Relaxed point defects in ZrAs2O7 (C2/c)

Each is one defect in a periodic cell, named by the atoms that it adds and removes. Nearby atoms may have rearranged, and its site needn't be the most stable one. Unless it was free, the lattice is the bulk crystal's, which may come from another functional.

One O vacancy (As16O55Zr8), relaxed in r2SCAN:
79
Lattice="5.7034 -9.2829 0.3631 0 18.5659 0 -0.9495 0 12.6011" pbc="T T T"
Zr 2.918 -4.687 0.263
Zr 5.672 -9.238 0.442
Zr 5.69 -0.017 0.367
O 2.776 -2.691 0.776
O 2.675 6.471 0.855
O 5.601 -7.354 1.028
O 5.652 1.946 0.973
O 4.431 -5.007 1.523
O 1.422 -0.397 1.524
As 0.17 3.392 1.538
O 4.314 4.274 1.541
O 1.428 8.853 1.467
As -0.087 12.576 1.577
O 1.335 13.428 1.599
O 4.156 -0.473 1.706
O 4.159 8.667 1.741
As 2.751 -1.364 1.769
As 2.717 7.858 1.791
O 2.649 -2.075 3.357
O 2.532 7.178 3.378
O 5.314 -6.626 3.488
O 5.296 2.628 3.513
As -0.318 3.293 4.705
As -0.328 12.592 4.757
As 2.451 -1.353 4.929
O 1.049 -0.461 4.924
O 1.113 4.138 4.91
As 2.429 7.937 4.947
O 1.112 13.406 4.902
O 1.034 8.839 4.971
O 3.771 -0.391 5.247
O 3.775 8.882 5.186
O 4.082 -4.974 5.331
O 4.062 4.317 5.303
O -0.403 1.965 5.716
O -0.429 11.248 5.726
O 2.374 -2.681 5.921
O 2.362 6.62 5.953
Zr 2.399 -4.657 6.488
Zr 2.369 4.639 6.497
Zr 5.229 -9.274 6.643
Zr 5.217 0.003 6.702
O 2.378 2.676 7.098
O 2.381 11.946 7.09
O 5.181 7.308 7.208
O 5.166 -1.966 7.293
O 0.695 4.965 7.706
O 0.699 14.245 7.674
O 0.973 0.376 7.757
O 0.965 9.674 7.79
O 3.704 9.706 8.019
O 3.646 -4.143 8.1
O 3.704 0.463 8.077
As 2.291 1.338 8.073
O 3.66 5.157 8.085
As 2.31 10.611 8.073
As 5.099 5.982 8.2
As 5.08 -3.319 8.25
O -0.513 15.998 9.425
O -0.545 6.633 9.497
O 2.092 2.053 9.656
O 2.169 11.313 9.658
As -0.736 15.316 11.003
As 1.959 1.327 11.233
O 0.556 9.731 11.249
As 1.977 10.599 11.235
O 0.559 0.448 11.292
O 3.478 5.207 11.286
O 3.36 -4.146 11.354
As 4.799 -3.33 11.418
O 0.458 14.236 11.358
O 3.304 0.389 11.501
O 0.367 4.933 11.458
O 3.281 9.615 11.542
O -0.877 16.602 12.02
O 1.94 2.676 12.224
O 1.928 11.931 12.221
O 4.786 -1.991 12.396
Zr 2.083 4.683 12.574
